Relaxed point defects in CdMg4O5 (I4/m)

Each is one defect in a periodic cell, named by the atoms that it adds and removes. Nearby atoms may have rearranged, and its site needn't be the most stable one. Unless it was free, the lattice is the bulk crystal's, which may come from another functional.

Cd in place of one O atom (Cd9Mg32O39, charge +4), relaxed in r2SCAN:
80
Lattice="-6.846 6.846 0 -6.846 -6.846 0 -6.846 0 8.6801" pbc="T T T"
O -10.207 -3.48 0.008
Mg -8.214 -2.708 0
O -9.196 -0.614 0.048
O -7.467 2.271 0.019
Mg -7.984 4.206 0
O -6.025 4.722 0.009
Mg -5.715 -3.99 0.063
O -10.576 2.606 0.052
Mg -10.943 -1.727 0.187
Mg -9.049 1.406 0.445
O -9.466 -5.613 2.131
O -8.118 -2.616 2.132
O -4.21 -1.273 2.07
O -13.616 0.019 2.121
O -6.893 0.065 2.093
Mg -4.773 0.741 2.099
Cd -10.286 3.442 2.11
O -8.104 4.19 2.141
Mg -8.937 6.127 2.144
Mg -7.563 -4.769 2.195
Cd -10.224 -3.474 2.242
Mg -12.976 -2.032 2.205
Mg -6.172 -2.043 2.172
O -11.049 -1.207 2.154
O -12.458 2.64 2.169
O -5.553 2.739 2.164
Mg -8.989 -0.732 2.251
O -9.476 1.263 2.329
Mg -7.448 2.164 2.329
Mg -11.635 0.734 2.44
O -4.707 0.758 4.096
Cd -7.018 -0.043 4.229
Mg -10.98 5.472 4.165
Mg -9.563 -5.498 4.305
Mg -12.321 -4.044 4.273
O -6.078 -2.117 4.336
O -15.892 -0.774 4.302
Cd -13.737 0.025 4.328
O -14.463 2.192 4.321
O -10.286 3.47 4.319
Mg -8.219 4.157 4.34
O -10.309 -3.421 4.403
Mg -8.248 -2.735 4.385
O -12.95 -2.133 4.362
Mg -11.003 -1.372 4.425
O -9.079 -0.808 4.374
O -11.54 0.782 4.415
Mg -9.578 1.39 4.406
O -7.58 2.197 4.382
Mg -12.371 2.76 4.363
Mg -12.026 -6.177 5.876
Mg -15.735 -0.669 6.419
O -16.329 1.251 6.399
O -12.449 -4.317 6.526
Mg -13.008 -2.026 6.494
Mg -8.972 -0.726 6.512
O -13.713 0.034 6.508
O -6.923 -0.022 6.478
Mg -11.618 0.752 6.494
O -9.509 1.266 6.524
Mg -14.398 2.099 6.483
Mg -7.611 2.109 6.499
O -12.436 2.714 6.51
Cd -10.287 3.459 6.484
Mg -13.006 4.763 6.487
Cd -10.274 -3.443 6.624
O -8.119 -2.669 6.559
O -14.972 -2.606 6.551
O -11.058 -1.277 6.575
O -11.131 5.764 6.608
Cd -17.844 0.649 7.973
Cd -13.657 -0.003 8.638
O -14.446 -4.675 8.671
O -12.933 -2.119 8.665
Mg -11.034 -1.159 8.662
O -9.018 -0.849 8.675
Cd -6.904 0.011 8.654
O -11.51 0.807 8.665
Mg -9.555 1.382 8.671
Mg -12.325 2.693 8.677

Cd in place of one O atom (Cd9Mg32O39, charge -2, atomic moments summing to 1.2 μB), loosely relaxed in r2SCAN:
80
Lattice="-6.846 6.846 0 -6.846 -6.846 0 -6.846 0 8.6801" pbc="T T T"
O -7.817 -4.543 0.003
Mg -5.961 -3.962 0.01
O -3.086 -2.908 0.006
O -6.086 -2.102 0.001
Mg -11.019 -1.517 0.001
Mg -4.05 -1.263 -0.001
O -2.071 -0.555 0.002
Cd -13.648 0.04 0.018
Cd -6.717 -0.026 0
O -4.611 0.795 0.001
Cd -11.344 1.041 0.015
Mg -2.711 1.375 0.004
O -3.472 3.435 0
Cd -10.366 3.122 1.905
O -6.716 -0.016 2.142
O -9.532 -5.586 2.23
Mg -7.637 -4.777 2.228
O -8.155 -2.603 2.181
Mg -12.995 -2.076 2.211
Mg -6.141 -2.052 2.2
O -4.174 -1.254 2.166
Mg -9.007 -0.736 2.182
Mg -4.739 0.699 2.21
Mg -7.489 2.125 2.206
O -5.56 2.65 2.212
O -8.056 4.164 2.181
Mg -8.949 6.08 2.16
Cd -10.275 -3.437 2.251
O -11.063 -1.306 2.258
O -13.821 -0.04 2.321
O -9.22 1.194 2.296
O -12.619 2.749 2.27
Mg -11.883 0.585 2.424
Cd -6.952 -0.007 4.248
O -10.288 3.387 4.203
Mg -10.986 5.414 4.236
O -12.929 -2.162 4.338
O -6.088 -2.153 4.333
O -15.921 -0.83 4.32
O -4.686 0.774 4.322
Mg -9.564 1.345 4.293
O -14.447 2.215 4.315
O -7.616 2.196 4.35
Mg -12.35 2.746 4.302
Mg -8.247 4.112 4.26
Mg -9.555 -5.495 4.388
Mg -12.362 -4.108 4.37
Mg -8.248 -2.719 4.406
Mg -10.978 -1.438 4.444
O -9.069 -0.819 4.351
O -11.536 0.775 4.36
O -10.285 -3.464 4.48
Cd -13.806 -0.009 4.453
Mg -11.876 -6.249 6.267
O -12.641 -4.109 6.406
O -6.96 -0.044 6.389
O -15.966 1.163 6.375
Mg -14.293 2.162 6.429
Cd -10.27 3.4 6.431
O -11.068 5.538 6.397
O -8.05 -2.678 6.491
O -15.002 -2.62 6.481
Mg -12.976 -2.065 6.479
O -11 -1.267 6.515
Mg -15.861 -0.779 6.455
Mg -8.945 -0.772 6.526
O -13.509 -0.039 6.541
Mg -11.571 0.688 6.469
O -9.529 1.252 6.453
Mg -7.643 2.062 6.454
O -12.388 2.658 6.454
Mg -12.992 4.782 6.47
Cd -10.383 -3.747 6.78
Mg -15.845 1.194 8.519
Mg -15.163 -2.665 8.678
O -15.798 -0.823 8.658
O -14.243 2.195 8.669
Mg -12.281 2.691 8.679
Mg -14.897 4.185 8.678
O -12.909 4.587 8.672

Cd in place of one O atom (Cd9Mg32O39, charge -4), loosely relaxed in r2SCAN:
80
Lattice="-6.846 6.846 0 -6.846 -6.846 0 -6.846 0 8.6801" pbc="T T T"
Cd -6.808 -6.757 0.001
O -7.866 -4.513 0.046
O -6.065 -2.116 0.002
Mg -4.052 -1.277 0.004
O -2.066 -0.524 0.005
Cd -6.707 -0.035 0.001
Cd -11.311 1.054 0.001
Mg -2.718 1.384 0.006
Mg -5.998 -3.978 0.212
Cd -10.418 2.949 1.799
O -6.597 -0.013 2.135
Mg -8.952 6.053 2.147
O -9.542 -5.59 2.245
O -8.188 -2.558 2.197
Mg -12.993 -2.052 2.216
Mg -6.145 -2.017 2.22
O -4.145 -1.255 2.155
Mg -9.086 -0.752 2.168
Mg -4.709 0.698 2.223
Mg -7.461 2.154 2.193
O -5.551 2.659 2.206
O -8.033 4.162 2.168
Mg -7.678 -4.782 2.263
O -5.894 -4.004 2.331
Cd -10.278 -3.432 2.255
O -11.084 -1.311 2.301
O -13.842 -0.047 2.339
Mg -11.911 0.593 2.398
O -9.07 1.141 2.365
Cd -7.001 0.022 4.208
O -10.285 3.375 4.165
Mg -8.251 4.11 4.242
Mg -10.984 5.397 4.207
O -12.936 -2.143 4.325
O -6.099 -2.131 4.341
O -15.921 -0.849 4.3
O -4.683 0.772 4.325
Mg -9.564 1.358 4.279
O -14.467 2.226 4.325
Mg -12.356 2.765 4.289
Mg -9.568 -5.484 4.421
Mg -12.361 -4.1 4.372
Mg -8.263 -2.711 4.415
O -9.092 -0.835 4.38
O -11.545 0.791 4.351
O -7.613 2.223 4.36
O -10.289 -3.472 4.501
Mg -10.99 -1.45 4.462
Cd -13.828 0.002 4.482
Mg -11.891 -6.266 6.283
O -12.676 -4.071 6.334
O -15.859 1.115 6.346
O -11.069 5.493 6.313
O -6.979 -0.057 6.351
Mg -14.283 2.195 6.438
O -12.382 2.66 6.447
Cd -10.265 3.386 6.411
Mg -12.991 4.804 6.444
O -8.029 -2.676 6.491
O -15.016 -2.611 6.479
Mg -12.966 -2.087 6.503
O -10.979 -1.264 6.523
Mg -15.91 -0.804 6.453
Mg -8.947 -0.79 6.531
O -13.425 -0.064 6.545
Mg -11.553 0.684 6.461
O -9.521 1.254 6.45
Mg -7.628 2.068 6.46
Cd -10.446 -3.844 6.85
Mg -15.844 1.133 8.488
Mg -17.872 -1.469 8.645
O -15.733 -0.845 8.649
O -9.877 -2.862 8.67
Mg -15.169 -2.661 8.673
O -11.444 0.811 8.674
O -14.244 2.194 8.654
Mg -12.276 2.701 8.674
O -10.342 3.463 8.67
Mg -14.867 4.182 8.674
O -12.908 4.596 8.665

Cd in place of one O atom (Cd9Mg32O39, charge +3, atomic moments summing to 0.8 μB), loosely relaxed in r2SCAN:
80
Lattice="-6.846 6.846 0 -6.846 -6.846 0 -6.846 0 8.6801" pbc="T T T"
O -7.598 -4.69 0.016
O -10.262 -3.437 0.017
O -3.426 -3.4 0.016
O -9.044 -0.758 -0.001
O -2.148 -0.749 0.043
Cd -6.858 0 0.034
O -4.647 0.749 0.031
O -11.513 0.77 0.009
O -7.607 2.206 0.027
O -6.08 4.689 0.02
O -9.297 -5.684 2.166
Mg -7.616 -4.415 2.166
Cd -10.258 -3.454 2.164
O -8.125 -2.573 2.162
Mg -12.839 -2.37 2.167
Mg -6.184 -2.027 2.163
O -4.363 -1.277 2.164
O -11.104 -1.24 2.165
Mg -8.912 -0.706 2.163
Cd -14.029 -0.062 2.154
O -6.885 0.01 2.163
Mg -4.893 0.694 2.164
Mg -11.38 0.77 2.166
O -9.463 1.258 2.163
Mg -7.564 2.021 2.164
O -12.474 2.561 2.167
O -5.588 2.585 2.164
Cd -10.299 3.387 2.164
O -8.058 4.379 2.164
Mg -9.405 5.965 2.172
Mg -9.53 -5.513 4.341
O -10.256 -3.439 4.311
O -12.92 -2.162 4.312
O -6.109 -2.198 4.328
Mg -10.979 -1.351 4.338
O -15.847 -0.754 4.289
O -9.043 -0.758 4.327
Cd -6.858 -0.001 4.291
O -4.647 0.748 4.298
O -11.515 0.768 4.323
O -14.44 2.154 4.311
O -7.609 2.205 4.302
Mg -12.348 2.703 4.339
O -10.274 3.442 4.312
Mg -8.19 4.157 4.338
Mg -12.33 -4.17 4.372
Mg -8.209 -2.679 4.388
Mg -9.53 1.357 4.366
Mg -11.037 5.476 4.398
Cd -13.62 0.009 4.578
Mg -11.565 -6.122 6.443
O -6.851 -0.002 6.39
Mg -7.566 2.109 6.444
O -12.439 -4.208 6.497
Cd -10.267 -3.425 6.504
O -14.944 -2.643 6.494
O -8.099 -2.645 6.514
Mg -12.976 -2.114 6.547
O -11.048 -1.25 6.507
Mg -15.792 -0.715 6.545
Mg -8.945 -0.715 6.46
O -16.333 1.252 6.5
O -9.486 1.251 6.507
O -12.438 2.643 6.513
Cd -10.266 3.42 6.503
Mg -12.977 4.731 6.462
O -11.049 5.595 6.503
O -13.698 0.006 6.612
Mg -11.569 0.724 6.564
Mg -14.41 2.108 6.557
Cd -6.768 0.017 8.419
Mg -15.053 -2.679 8.62
Mg -11.034 -1.367 8.614
Mg -16.376 1.357 8.64
Mg -12.329 2.679 8.636
Mg -12.348 -4.14 8.67
O -12.951 -2.198 8.678
Mg -17.826 -1.352 8.674
Mg -9.53 1.331 8.667
Mg -15.035 4.161 8.673

Cd in place of one O atom (Cd9Mg32O39, charge +1, atomic moments summing to 0.8 μB), loosely relaxed in r2SCAN:
80
Lattice="-6.846 6.846 0 -6.846 -6.846 0 -6.846 0 8.6801" pbc="T T T"
O -3.431 -3.422 0.003
Mg -11.006 -1.337 0
Cd -6.852 0 0.031
O -7.621 2.186 0.001
O -3.432 3.427 0.003
Mg -8.178 4.163 0.001
Cd -13.765 -0.011 2.147
O -9.449 -5.619 2.163
Mg -7.644 -4.452 2.155
Cd -10.27 -3.433 2.163
O -8.112 -2.572 2.162
Mg -12.885 -2.38 2.174
Mg -6.148 -2.044 2.163
O -4.294 -1.263 2.162
O -11.076 -1.245 2.166
Mg -8.904 -0.71 2.165
O -6.857 0.003 2.164
Mg -4.819 0.707 2.163
Mg -11.337 0.788 2.163
O -9.437 1.256 2.165
Mg -7.565 2.044 2.165
O -12.462 2.616 2.161
O -5.593 2.575 2.165
Cd -10.279 3.414 2.163
O -8.09 4.242 2.168
Mg -9.268 6.028 2.169
Mg -9.531 -5.52 4.327
O -10.266 -3.431 4.324
O -12.893 -2.255 4.349
O -6.087 -2.188 4.333
Mg -11.002 -1.34 4.332
O -15.951 -0.796 4.34
O -9.037 -0.77 4.335
Cd -6.854 -0.002 4.297
O -11.455 0.794 4.345
O -4.666 0.766 4.33
O -14.484 2.238 4.337
O -7.623 2.185 4.332
Mg -12.368 2.686 4.329
O -10.28 3.423 4.324
Mg -8.186 4.16 4.33
Mg -12.333 -4.18 4.386
Mg -8.212 -2.676 4.385
Mg -9.527 1.359 4.382
Mg -11.033 5.479 4.39
Cd -13.674 -0.01 4.582
O -6.863 -0.012 6.399
Mg -11.573 -6.126 6.477
O -12.447 -4.221 6.519
Cd -10.272 -3.425 6.504
O -14.946 -2.631 6.485
O -8.101 -2.641 6.518
Mg -12.974 -2.121 6.525
O -11.064 -1.251 6.491
Mg -15.809 -0.72 6.522
Mg -8.959 -0.722 6.484
Mg -11.578 0.723 6.53
O -16.33 1.248 6.488
O -9.486 1.248 6.519
Mg -14.416 2.11 6.526
Mg -7.575 2.115 6.48
O -12.447 2.635 6.494
Cd -10.274 3.422 6.504
Mg -12.979 4.728 6.484
O -11.067 5.595 6.519
O -13.699 0.008 6.611
Cd -6.824 0.014 8.428
Mg -15.061 -2.668 8.618
Mg -11.026 -1.365 8.619
Mg -16.369 1.36 8.625
Mg -12.334 2.674 8.626
O -14.495 -4.593 8.659
Mg -12.361 -4.155 8.678
O -12.931 -2.184 8.671
O -15.882 -0.768 8.673
O -9.095 -0.798 8.671
O -18.293 0.793 8.662
O -11.511 0.767 8.679
Mg -9.534 1.325 8.679
O -12.903 4.605 8.671

Cd in place of one O atom (Cd9Mg32O39, charge -1, atomic moments summing to 0.6 μB), loosely relaxed in r2SCAN:
80
Lattice="-6.846 6.846 0 -6.846 -6.846 0 -6.846 0 8.6801" pbc="T T T"
O -9.106 -0.868 0.002
O -4.643 0.733 0.003
O -7.387 2.216 0.012
Mg -5.445 2.632 0.009
O -3.446 3.327 0.019
O -6.048 4.54 0.009
Mg -11.018 -1.679 0.114
O -9.894 3.755 0.076
Mg -9.179 1.815 0.233
Mg -9.004 -0.704 2.142
O -6.771 -0.016 2.106
Cd -10.347 3.359 2.13
O -9.509 -5.613 2.194
Mg -7.595 -4.79 2.191
O -8.12 -2.626 2.155
Mg -12.988 -2.069 2.222
Mg -6.151 -2.061 2.155
O -11.052 -1.323 2.248
O -4.179 -1.264 2.159
Mg -4.756 0.684 2.155
O -5.543 2.648 2.22
O -12.518 2.66 2.15
O -8.053 4.187 2.208
Mg -8.915 6.108 2.178
Cd -10.238 -3.467 2.257
O -13.773 -0.016 2.268
O -9.266 1.297 2.263
Mg -7.45 2.14 2.272
Mg -11.805 0.617 2.372
Cd -6.96 -0.031 4.214
Mg -9.548 -5.508 4.35
Mg -12.355 -4.088 4.338
O -6.07 -2.172 4.304
O -12.932 -2.15 4.346
O -15.917 -0.813 4.319
O -9.075 -0.803 4.314
O -11.524 0.77 4.348
O -4.701 0.769 4.259
Mg -9.564 1.351 4.323
O -14.419 2.216 4.282
Mg -12.36 2.72 4.326
O -10.296 3.411 4.3
Mg -8.222 4.145 4.323
Mg -10.994 5.465 4.272
Mg -8.236 -2.725 4.385
Mg -10.98 -1.426 4.419
Cd -13.787 0.004 4.424
O -7.624 2.2 4.35
O -10.279 -3.452 4.452
Mg -11.961 -6.18 6.161
O -16.044 1.211 6.325
O -12.642 -4.121 6.389
O -6.996 -0.035 6.357
O -8.065 -2.67 6.494
O -15.01 -2.607 6.509
Mg -12.989 -2.062 6.482
O -10.991 -1.302 6.522
Mg -8.947 -0.763 6.491
Mg -15.873 -0.711 6.528
O -13.544 -0.041 6.532
Mg -11.589 0.672 6.502
O -9.544 1.245 6.473
Mg -14.328 2.127 6.461
Mg -7.66 2.065 6.456
O -12.404 2.644 6.463
Cd -10.289 3.428 6.484
Mg -12.992 4.77 6.477
O -11.098 5.617 6.455
Cd -10.372 -3.707 6.7
Cd -18.067 0.798 8.514
Mg -12.661 -4.035 8.627
O -14.572 -4.608 8.672
Mg -15.122 -2.704 8.679
O -12.919 -2.139 8.673
Mg -10.901 -1.326 8.667
O -8.924 -0.635 8.677
Cd -20.481 -0.002 8.661
Cd -13.745 -0.021 8.651
Mg -9.55 1.333 8.679
Mg -14.872 4.257 8.67

Cd in place of one O atom (Cd9Mg32O39, charge -3, atomic moments summing to 0.6 μB), loosely relaxed in r2SCAN:
80
Lattice="-6.846 6.846 0 -6.846 -6.846 0 -6.846 0 8.6801" pbc="T T T"
O -7.838 -4.534 0.009
O -3.065 -2.879 0.004
Mg -8.321 -2.661 0.002
Mg -11.027 -1.499 0.009
Mg -4.048 -1.265 0.002
Cd -11.328 1.031 0.024
Mg -2.713 1.379 0.001
Mg -5.428 2.695 0.002
O -3.481 3.448 0.001
Cd -10.388 2.981 1.844
O -6.616 -0.038 2.126
Mg -8.951 6.065 2.148
O -9.531 -5.587 2.233
Mg -7.646 -4.776 2.224
O -8.171 -2.585 2.181
Mg -12.994 -2.064 2.217
Mg -6.126 -2.055 2.187
O -4.146 -1.257 2.159
Mg -9.053 -0.759 2.187
Mg -4.716 0.693 2.219
Mg -7.453 2.157 2.212
O -5.546 2.656 2.217
O -8.042 4.167 2.177
Cd -10.27 -3.446 2.266
O -11.07 -1.328 2.279
O -13.828 -0.04 2.315
O -12.674 2.792 2.28
Mg -11.892 0.577 2.411
O -9.069 1.146 2.365
Cd -6.988 0.008 4.203
O -10.286 3.383 4.185
Mg -8.259 4.118 4.249
Mg -10.988 5.41 4.217
O -12.932 -2.141 4.332
O -6.089 -2.146 4.337
O -15.924 -0.831 4.316
O -4.692 0.775 4.334
Mg -9.562 1.352 4.287
O -14.455 2.219 4.316
Mg -12.351 2.756 4.283
Mg -9.563 -5.492 4.419
Mg -12.367 -4.096 4.394
Mg -8.252 -2.721 4.417
O -9.082 -0.845 4.37
O -11.54 0.781 4.353
O -7.605 2.225 4.368
O -10.292 -3.474 4.501
Mg -10.982 -1.45 4.461
Cd -13.819 0.004 4.459
Mg -11.914 -6.253 6.283
O -6.99 -0.051 6.345
O -12.706 -4.043 6.399
O -15.897 1.136 6.384
O -9.535 1.259 6.446
Mg -7.662 2.071 6.441
Mg -14.282 2.176 6.441
Cd -10.278 3.405 6.422
O -11.078 5.528 6.378
O -8.038 -2.682 6.498
O -15.032 -2.597 6.488
Mg -12.983 -2.047 6.481
O -10.992 -1.261 6.521
Mg -15.9 -0.785 6.461
Mg -8.95 -0.785 6.522
O -13.461 -0.039 6.543
Mg -11.561 0.69 6.463
O -12.383 2.663 6.454
Mg -12.995 4.793 6.452
Cd -10.42 -3.819 6.822
Mg -12.827 -3.964 8.644
Mg -15.839 1.176 8.552
Cd -13.64 -6.792 8.669
O -12.934 -2.099 8.675
O -15.797 -0.832 8.662
O -8.907 -0.538 8.677
Cd -13.565 -0.024 8.677
O -11.449 0.802 8.675
O -14.235 2.197 8.673
Mg -14.888 4.186 8.677
O -12.907 4.59 8.678

One Mg vacancy (Cd16Mg63O80, charge -2), relaxed in r2SCAN:
159
Lattice="6.846 -6.846 -8.6801 -6.846 -6.846 -8.6801 6.846 6.846 -8.6801" pbc="T T T"
O 4.675 -7.619 -21.698
Cd 6.856 -6.831 -21.71
Mg 4.137 -5.508 -21.701
O 6.049 -4.68 -21.655
Mg 8.194 -4.145 -21.669
Cd 3.33 -10.316 -19.467
O 2.654 -8.104 -19.533
Mg 4.762 -7.578 -19.525
Mg 2.067 -6.148 -19.517
O 4.189 -5.607 -19.523
Mg 6.131 -4.779 -19.529
O 8.1 -4.202 -19.515
Cd 3.427 -3.429 -19.535
O 5.602 -2.657 -19.523
Mg 7.561 -2.074 -19.529
Cd 0.084 -13.525 -17.36
O 0.752 -8.92 -17.36
Mg 2.715 -8.275 -17.36
O 4.678 -7.584 -17.36
Cd 0.009 -6.827 -17.36
O 2.18 -6.049 -17.36
Mg 4.132 -5.516 -17.36
O 6.078 -4.672 -17.36
Mg 1.352 -4.121 -17.36
Mg 8.204 -4.138 -17.36
O 3.43 -3.422 -17.36
Mg 5.507 -2.718 -17.36
O 0.768 -2.162 -17.36
O 7.63 -2.183 -17.36
Mg 2.73 -1.36 -17.36
Mg 9.571 -1.355 -17.36
O 4.708 -0.807 -17.36
O 11.532 -0.773 -17.36
Cd 6.843 -0.004 -17.36
Mg -0.68 -11.606 -15.251
Cd 3.33 -10.316 -15.253
Mg 0.741 -9.012 -15.26
Mg 2.071 0.74 -15.254
O -1.234 -9.501 -15.186
O 2.654 -8.104 -15.187
Mg 4.762 -7.578 -15.195
O -0.007 -6.816 -15.183
Mg 2.067 -6.148 -15.203
O 4.189 -5.607 -15.197
Mg -0.703 -4.766 -15.186
Mg 6.131 -4.779 -15.191
O 1.253 -4.186 -15.191
O 8.1 -4.202 -15.205
Cd 3.427 -3.429 -15.185
O -1.242 -2.655 -15.188
O 5.602 -2.657 -15.197
Mg 0.714 -2.055 -15.202
Mg 7.561 -2.074 -15.191
O 2.663 -1.255 -15.163
O 9.505 -1.254 -15.194
Mg 4.769 -0.714 -15.196
Mg 11.635 -0.706 -15.203
O -0.008 -0.018 -15.197
O 6.857 -0.004 -15.184
Mg 8.922 0.706 -15.176
O 4.211 1.243 -15.185
O 11.021 1.235 -15.164
O 1.232 -11.07 -14.99
O 6.049 -4.68 -13.065
Mg 8.194 -4.145 -13.051
O 7.622 -2.174 -13.059
Mg -1.33 -9.565 -13.023
O 0.776 -9.02 -12.981
Mg 2.717 -8.212 -13.035
O -2.165 -7.625 -13.024
O 4.675 -7.619 -13.022
Cd 0.007 -6.859 -13.025
Cd 6.856 -6.831 -13.01
O 2.177 -6.078 -13.03
Mg -2.71 -5.496 -13.01
Mg 4.137 -5.508 -13.019
O -0.764 -4.673 -13.024
Mg 1.35 -4.131 -13.023
O -3.399 -3.423 -13.004
O 3.42 -3.423 -13.014
Mg -1.355 -2.714 -12.998
Mg 5.516 -2.719 -13.017
O 0.773 -2.171 -13.019
Mg 9.563 -1.366 -13.005
Mg 2.718 -1.342 -13.02
O 4.681 -0.779 -13.016
Cd 6.853 -0.014 -13.015
O 2.194 0.747 -12.974
O 9.023 0.768 -13.01
Mg 4.136 1.35 -13.03
O 6.082 2.173 -13.016
Mg 8.196 2.715 -13.017
O 8.078 -4.224 -11.05
O -4.183 -8.101 -10.877
O 0.011 -6.85 -10.856
Mg 2.076 -6.14 -10.864
O -2.634 -5.603 -10.855
O 4.175 -5.611 -10.875
O 1.252 -4.197 -10.862
O -1.242 -2.655 -10.867
O 5.612 -2.655 -10.854
Mg 0.714 -2.078 -10.861
O 0.007 -0.004 -10.852
O 6.839 0.03 -10.857
Mg 6.142 2.079 -10.854
Cd 3.434 3.423 -10.858
O 5.604 4.191 -10.852
O 2.659 -8.1 -10.846
Mg -2.077 -7.56 -10.843
Mg 4.789 -7.552 -10.837
Mg -4.775 -6.106 -10.786
Mg -0.715 -4.756 -10.849
Mg 6.166 -4.76 -10.789
Cd 3.446 -3.433 -10.84
Mg 7.587 -2.166 -10.78
O 2.659 -1.258 -10.842
Mg 4.792 -0.714 -10.841
Mg 2.088 0.698 -10.847
O 4.201 1.247 -10.841
O 8.099 2.66 -10.849
Mg 7.56 4.79 -10.839
O -4.572 -6.239 -8.68
O 2.169 -6.092 -8.68
Mg 4.098 -5.521 -8.68
Mg -2.736 -5.447 -8.68
O -0.721 -4.684 -8.68
O 5.888 -4.697 -8.68
Mg 1.346 -4.137 -8.68
O -3.187 -3.356 -8.68
O 3.341 -3.414 -8.68
Mg -1.306 -2.705 -8.68
Mg 5.603 -2.727 -8.68
O 0.761 -2.171 -8.68
Mg 2.723 -1.37 -8.68
O 4.671 -0.777 -8.68
Cd 0.006 0.001 -8.68
O 2.183 0.768 -8.68
Mg 4.144 1.347 -8.68
O 6.077 2.19 -8.68
O 3.424 3.419 -8.68
Mg 5.53 4.166 -8.68
Mg -0.715 -4.756 -6.51
O 1.252 -4.197 -6.498
Cd 3.446 -3.433 -6.52
O -1.242 -2.655 -6.493
Mg 0.714 -2.078 -6.499
O 2.659 -1.258 -6.518
Mg 4.792 -0.714 -6.519
O 0.007 -0.004 -6.508
Mg 2.088 0.698 -6.513
O 4.201 1.247 -6.519
Cd 3.434 3.423 -6.502
O -3.399 -3.423 -4.356
Mg -1.355 -2.714 -4.361
O 2.194 0.747 -4.385
O 3.42 -3.423 -4.345
O 0.773 -2.171 -4.341
Mg 2.718 -1.342 -4.34
O -0.008 -0.018 -2.163
